Relaxed structures from a DFT study of the aqueous half-reaction [WO3(OH)]⁻ + 2 H2O + H⁺ + e⁻ ⇌ [WO(OH)4(H2O)]⁻

They can include metastable forms and fragments. Learned potentials proposed many of the starting structures.

A dissolved species (6 H, 6 O and 1 W atoms, charge -1, doublet), relaxed in B3LYP-D4 in a continuum of water:
13
pbc="F F F"
W -0.504 -0.674 -0.224
O -1.413 -2.037 -0.806
O -0.495 0.601 -1.767
O 1.377 -1.094 -0.758
O -1.897 0.519 0.58
O -0.09 -1.154 1.673
O 0.916 1.399 0.694
H 0.279 0.509 -2.344
H 1.925 -1.543 -0.096
H -2.236 1.19 -0.032
H 0.751 -1.611 1.83
H 0.335 1.887 1.3
H 1.053 2.009 -0.048

A dissolved species (6 H, 6 O and 1 W atoms, charge -1, doublet), relaxed in B3LYP-D4 in a continuum of water:
13
pbc="F F F"
W 0.725 0.291 0.411
O -0.642 1.751 0.483
O 1.303 -1.561 -0.071
O 0.914 0.727 -1.533
O 2.136 0.997 1.141
O -0.258 -0.537 1.942
O -1.459 -0.815 -0.712
H -1.212 1.716 1.267
H 1.624 -1.651 -0.982
H 0.46 1.542 -1.799
H -0.066 -1.479 2.07
H -2.192 -0.202 -0.545
H -1.333 -0.778 -1.673

A dissolved species with 12 outer waters (28 H, 17 O and 1 W atoms, charge -1, doublet), relaxed in B3LYP-D4 in a continuum of water:
46
pbc="F F F"
W 0.925 -0.321 1.116
O 2.276 0.244 -0.23
O 0.639 1.622 1.449
O 0.707 -1.907 -0.111
O -1.049 -0.416 1.301
O 1.701 -0.941 2.539
H -0.19 1.817 1.933
H -1.515 -1.265 1.112
H 1.504 -2.087 -0.651
H 2.68 1.142 -0.175
O -3.585 2.811 0.79
H -4.524 2.59 0.878
H -3.223 2.144 0.154
O -1.107 -1.362 -2.121
H -1.66 -0.641 -1.758
H -0.536 -1.628 -1.36
O -2.3 0.952 -0.789
H -1.799 0.561 -0.035
H -1.668 1.546 -1.257
O -0.515 2.55 -2.218
H -0.86 2.958 -3.026
H 0.081 1.809 -2.514
O 1.022 0.4 -2.743
H 0.303 -0.267 -2.662
H 1.494 0.337 -1.881
O -1.957 1.674 2.8
H -1.784 0.815 2.348
H -2.569 2.139 2.188
O -0.244 -4.152 0.939
H -0.052 -4.912 0.37
H 0.164 -3.358 0.488
O 3.468 2.757 -0.338
H 2.602 3.24 -0.385
H 3.853 2.837 -1.224
O 0.944 3.746 -0.181
H 0.437 3.463 -0.974
H 0.806 2.992 0.451
O 3.297 -1.954 -1.421
H 3.211 -1.849 -2.38
H 3.099 -1.058 -1.05
O 1.149 -3.645 3.337
H 1.378 -2.717 3.132
H 0.658 -3.937 2.538
O -2.57 -2.705 0.849
H -1.841 -3.37 0.851
H -2.853 -2.655 -0.077

A dissolved species with 12 outer waters (28 H, 17 O and 1 W atoms, charge -1, doublet), relaxed in B3LYP-D4 in a continuum of water:
46
pbc="F F F"
W 0.322 -0.554 -1.176
O 2.189 -1.038 -0.653
O 0.805 1.276 -0.538
O 0.631 -1.745 -2.719
O -0.922 0.43 -2.399
O -0.713 -1.353 -0.026
H 0.427 2.018 -1.063
H -1.172 -0.051 -3.215
H 1.453 -2.279 -2.702
H 2.684 -0.349 -0.157
O -0.398 -3.041 2.194
H -0.804 -2.5 2.908
H -0.579 -2.524 1.382
O 3.227 1.209 0.739
H 2.397 1.469 0.276
H 2.926 1.025 1.657
O -0.395 3.117 -2.31
H -0.7 2.211 -2.548
H -1.128 3.484 -1.767
O -2.308 0.151 1.688
H -1.809 -0.475 1.121
H -1.644 0.863 1.851
O 2.332 -2.847 1.539
H 2.255 -2.249 0.766
H 1.412 -2.926 1.873
O 1.984 0.681 3.216
H 1.175 1.14 2.887
H 2.276 1.203 3.978
O -1.136 -1.327 -4.692
H -1.857 -1.969 -4.611
H -0.439 -1.645 -4.062
O -2.552 3.868 -0.682
H -2.234 4.034 0.218
H -2.824 2.913 -0.683
O -1.699 -1.307 3.983
H -2.494 -1.7 4.373
H -2.029 -0.757 3.232
O -0.171 1.859 1.94
H 0.184 1.69 1.028
H -0.256 2.822 2.013
O -3.141 1.213 -0.856
H -2.961 0.846 0.035
H -2.385 0.904 -1.409
O 3.196 -2.961 -2.222
H 3.015 -2.229 -1.577
H 3.859 -2.603 -2.831

A dissolved species with 12 outer waters (30 H, 18 O and 1 W atoms, charge -1, doublet), relaxed in B3LYP-D4 in a continuum of water:
49
pbc="F F F"
W -0.382 -0.766 -0.035
O -1.64 -1.931 -0.24
O -0.344 0.138 -1.855
O 1.251 -1.771 -0.653
O -1.403 0.826 0.668
O 0.209 -1.08 1.845
O 1.486 0.999 0.306
H 0.379 -0.175 -2.435
H 1.838 -2.097 0.064
H -1.696 1.504 0.019
H 1.009 -1.631 1.937
H 1.19 1.519 1.088
H 1.414 1.643 -0.433
O 2.795 -2.33 1.618
H 3.387 -3.093 1.69
H 3.369 -1.542 1.444
O -2.213 2.965 -1.028
H -1.283 3.142 -1.274
H -2.524 2.365 -1.744
O -2.72 0.951 -2.877
H -2.611 1.186 -3.811
H -1.834 0.609 -2.59
O 2.189 -0.783 -2.961
H 2.008 -1.182 -2.07
H 2.74 -0.008 -2.779
O 3.979 0.007 0.893
H 3.113 0.427 0.665
H 4.349 0.56 1.598
O -3.696 0.196 1.956
H -4.259 0.979 1.865
H -2.856 0.43 1.477
O -1.282 -2.344 -3.629
H -1.254 -1.536 -3.091
H -0.635 -2.937 -3.183
O 0.544 2.668 -1.717
H 0.163 1.766 -1.896
H 0.972 2.941 -2.541
O 0.074 2.35 2.303
H -0.594 1.853 1.755
H -0.117 3.289 2.168
O -2.808 -0.127 4.597
H -3.162 -0.013 3.686
H -1.838 0.014 4.49
O -0.08 0.257 4.161
H 0.02 -0.291 3.336
H -0.016 1.164 3.802
O 0.568 -3.881 -2.218
H 0.854 -3.137 -1.626
H 1.352 -4.093 -2.747

A dissolved species with 12 outer waters (30 H, 18 O and 1 W atoms, charge -1, doublet), relaxed in B3LYP-D4 in a continuum of water:
49
pbc="F F F"
W -1.345 -0.082 0.41
O -2.533 -0.953 -0.513
O -0.68 1.249 -0.979
O 0.298 -1.174 0.017
O -2.476 1.416 1.174
O -1.526 -0.884 2.216
O 0.381 1.117 1.682
H 0.279 1.253 -1.118
H 0.668 -1.762 0.715
H -2.551 2.194 0.585
H -0.879 -1.571 2.438
H -0.047 1.767 2.288
H 1.05 1.615 1.143
O -1.059 0.503 -3.619
H -1.504 -0.372 -3.544
H -1.007 0.812 -2.683
O -2.11 3.5 -0.815
H -1.592 4.203 -0.396
H -1.467 2.755 -0.956
O 0.397 -2.741 -2.197
H 0.354 -2.215 -1.354
H 0.707 -3.624 -1.947
O 1.747 -0.513 3.442
H 2.608 -0.103 3.611
H 1.288 0.101 2.818
O 1.772 -2.731 1.796
H 1.849 -1.989 2.44
H 2.545 -2.625 1.196
O -2.153 -2.036 -3.057
H -1.274 -2.428 -2.855
H -2.44 -1.701 -2.181
O 2.344 2.262 0.195
H 2.035 2.962 -0.399
H 2.475 1.467 -0.384
O 1.509 -0.639 -3.683
H 1.235 -1.5 -3.299
H 0.656 -0.147 -3.739
O -4.807 0.494 2.235
H -3.965 0.842 1.843
H -4.573 -0.391 2.551
O -1.302 2.552 3.306
H -1.351 3.514 3.2
H -1.879 2.182 2.585
O 3.817 -2.298 -0.087
H 3.447 -1.485 -0.51
H 4.669 -2.024 0.285
O 2.474 -0.113 -1.112
H 1.656 -0.48 -0.671
H 2.259 -0.181 -2.072
